Relaxed surfaces of BaSb2Te4 (R-3m)

Miller indices refer to the conventional cell with roughly a = 4.5 Å, c = 43.5 Å. A slab's termination, or an adsorbate's site, needn't be the most stable one. Unless it was free, the lattice is the bulk crystal's, which may come from another functional.

A (0001) slab (BaSb2Te4), relaxed in r2SCAN+rVV10:
7
Lattice="4.4432 0 0 -2.2216 3.8479 0 0 0 27.4414" pbc="T T F"
Te 0 0 7.901
Sb 0 2.565 9.506
Te 2.222 1.283 11.461
Ba 0 0 13.721
Te 0 2.565 15.98
Sb 2.222 1.283 17.935
Te 0 0 19.541
